Relaxed point defects in Ba3Bi2P4O16 (C2/c)

Each is one defect in a periodic cell, named by the atoms that it adds and removes. Nearby atoms may have rearranged, and its site needn't be the most stable one. Unless it was free, the lattice is the bulk crystal's, which may come from another functional.

P in place of one O atom (Ba12Bi8O63P17, charge -2, atomic moments summing to 0.8 μB), loosely relaxed in r2SCAN:
100
Lattice="-10.2367 -4.4006 -0.0206 -7.2322 4.4006 -8.2308 3.0045 -8.8011 -8.2103" pbc="T T T"
O -13.147 -8.053 -16.142
O -10.886 -6.959 -15.868
O -6.736 -6.169 -14.901
Ba -9.379 -4.967 -14.685
Ba -5.022 -4.036 -14.522
Ba -10.838 -9.314 -14.146
O -3.237 -6.083 -14.012
O -11.96 -4.955 -13.606
O -8.825 -7.552 -13.477
P -14.777 -5.672 -13.203
O -12.307 -7.438 -13.005
O -7.175 -3.54 -12.887
O -9.585 -2.784 -12.902
P -12.726 -6.009 -12.729
P -3.42 -6.228 -12.464
O -7.807 -1.085 -12.375
O -4.049 -7.656 -12.329
P -8.204 -2.601 -12.292
P -8.754 -7.108 -11.963
O -4.371 -5.147 -11.985
O -2.055 -6.146 -11.796
O -9.261 -5.701 -11.836
O -7.258 -7.263 -11.62
O -12.521 -5.703 -11.248
O -9.58 -8.138 -11.15
Bi -4.623 -9.253 -10.765
O -8.275 -2.796 -10.738
Bi -4.85 -0.427 -10.651
Ba -10.849 -3.865 -10.438
Ba -6.472 -4.9 -10.339
Ba -2.108 -3.777 -10.102
Bi -8.282 -0.474 -9.988
O -4.783 -2.748 -9.823
Bi -8.307 -9.393 -9.708
O -3.195 -8.244 -9.396
O -0.2 -5.615 -9.393
O -5.424 -7.228 -9.323
O -10.392 -1.314 -9.341
O -13.337 -3.686 -9.136
O -5.518 1.51 -8.86
O -10.789 -6.286 -8.763
O -3.406 -5.741 -8.83
P -4.024 -7.103 -8.697
O -8.466 -5.311 -8.564
O -13.861 -1.232 -8.643
P -14.263 -2.677 -8.476
P -4.987 -11.344 -8.37
O -8.82 1.132 -8.394
O -5.687 -9.943 -8.304
P -4.873 -2.65 -8.266
P -9.542 2.499 -8.252
O -8.826 -7.781 -8.052
P -9.454 -6.337 -8.042
O -5.549 -1.274 -7.995
P -0.115 -6.154 -7.914
O -0.716 -7.526 -7.82
O -5.739 -3.802 -7.76
P -10.248 -1.688 -7.844
O -8.821 -10.557 -7.718
O -3.468 -2.707 -7.678
O -10.679 -3.117 -7.623
O -8.782 -1.464 -7.43
O -4.089 -7.464 -7.189
O -0.818 -5.142 -6.981
O -11.116 -0.659 -7.037
O -14.301 -3.052 -6.945
Bi -6.231 -8.306 -6.696
Bi -6.107 0.477 -6.68
O -9.703 -6.091 -6.512
Ba -12.338 -4.941 -6.49
Ba -7.97 -3.85 -6.203
Ba -3.648 -5.019 -5.957
Bi -9.787 0.472 -5.676
O -6.414 -6.301 -5.54
Bi 0.359 -3.88 -5.522
O -1.739 -3.098 -5.282
O -4.743 -0.553 -5.241
O -7.024 -1.529 -5.025
O -4.966 -3.03 -4.705
O -12.341 -2.561 -4.718
O -10.094 -3.698 -4.475
P -5.572 -1.672 -4.536
O -10.262 -1.179 -4.145
P -6.573 -6.137 -3.984
P -10.99 -2.56 -4.026
P -1.797 -2.683 -3.774
O -7.159 -4.746 -3.73
O -2.296 -1.278 -3.673
O -7.624 -7.143 -3.471
O -5.192 -6.275 -3.365
O -0.335 -2.853 -3.269
O -2.616 -3.745 -3.006
O -5.607 -1.297 -3.014
O -11.229 -2.696 -2.472
Ba -3.633 0.57 -2.36
Ba -9.37 -5.014 -2.105
Ba -5.151 -3.861 -1.841
O -7.727 -2.69 -1.694
O -3.684 -1.855 -0.666
O -1.415 -0.771 -0.512

P in place of one O atom (Ba12Bi8O63P17, charge -4, atomic moments summing to 0.7 μB), loosely relaxed in r2SCAN:
100
Lattice="-10.2367 -4.4006 -0.0206 -7.2322 4.4006 -8.2308 3.0045 -8.8011 -8.2103" pbc="T T T"
O -13.156 -8.027 -16.137
O -10.876 -6.957 -15.887
O -6.724 -6.151 -14.879
Ba -9.354 -4.963 -14.692
Ba -5.035 -4.018 -14.53
Ba -10.794 -9.316 -14.09
O -3.269 -6.078 -13.996
O -11.875 -5.049 -13.587
O -8.775 -7.518 -13.499
P -14.683 -5.718 -13.13
O -12.286 -7.515 -12.973
O -7.199 -3.552 -12.959
O -9.63 -2.879 -12.882
P -12.621 -6.064 -12.673
P -3.431 -6.209 -12.443
O -7.921 -1.12 -12.443
O -4.076 -7.616 -12.271
P -8.234 -2.648 -12.313
P -8.735 -7.147 -11.979
O -4.358 -5.105 -11.966
O -2.055 -6.14 -11.793
O -9.196 -5.731 -11.792
O -7.274 -7.366 -11.542
O -12.577 -2.006 -11.511
O -9.619 -8.204 -11.255
O -12.352 -5.777 -11.209
O -8.224 -2.863 -10.772
Bi -4.622 -9.246 -10.74
Bi -4.895 -0.428 -10.622
Ba -0.63 -8.23 -10.52
Ba -6.504 -4.94 -10.358
Ba -10.812 -3.858 -10.386
Bi -8.035 -0.437 -10.194
Ba -2.092 -3.785 -10.057
Bi -8.276 -9.365 -9.801
O -4.821 -2.764 -9.835
O -0.157 -5.597 -9.393
O -3.172 -8.276 -9.334
O -5.369 -7.204 -9.329
O -10.508 -1.399 -9.277
O -13.197 -3.613 -8.997
O -5.438 1.488 -8.877
O -3.328 -5.769 -8.795
O -10.829 -6.238 -8.725
P -3.996 -7.11 -8.647
O -8.589 -5.075 -8.64
O -13.885 -1.183 -8.588
O -8.681 -7.583 -8.465
P -4.98 -11.34 -8.386
P -14.2 -2.65 -8.425
O -5.661 -9.929 -8.349
P -4.912 -2.689 -8.278
O -8.685 1.143 -8.283
P -9.42 -6.256 -8.156
P -9.466 2.474 -8.215
O -5.612 -1.335 -7.963
P -0.023 -6.075 -7.89
O -8.716 -10.485 -7.756
O -0.613 -7.458 -7.76
O -5.754 -3.87 -7.804
P -10.316 -1.704 -7.805
O -3.502 -2.73 -7.694
O -10.675 -3.136 -7.481
O -8.885 -1.42 -7.283
O -4.099 -7.447 -7.148
O -0.679 -5.035 -6.978
O -11.194 -0.647 -7.01
O -14.331 -3.015 -6.895
Bi -6.141 0.53 -6.744
Bi -6.324 -8.374 -6.635
O -9.523 -6.146 -6.593
Ba -12.348 -4.952 -6.497
Ba -7.957 -3.797 -6.209
Ba -3.518 -4.971 -5.906
Bi -9.739 0.388 -5.756
O -6.4 -6.308 -5.543
Bi -9.598 -8.168 -5.435
O -1.637 -2.968 -5.298
O -4.852 -0.519 -5.268
O -5.166 -3.01 -4.881
O -7.158 -1.437 -4.94
O -12.35 -2.613 -4.721
P -5.672 -1.639 -4.565
O -10.114 -3.786 -4.482
O -10.255 -1.255 -4.19
P -6.651 -6.156 -4.005
P -10.993 -2.628 -4.041
P -1.986 -2.662 -3.814
O -7.177 -4.746 -3.734
O -2.492 -1.245 -3.744
O -7.821 -7.109 -3.612
O -2.909 -3.767 -3.318
O -0.67 -2.785 -2.973
O -5.606 -1.323 -3.029
O -11.223 -2.754 -2.492
Ba -9.386 -5.026 -2.085
Ba -5.124 -3.908 -1.834
O -7.726 -2.717 -1.708
O -3.59 -1.934 -0.679
O -1.385 -0.758 -0.483
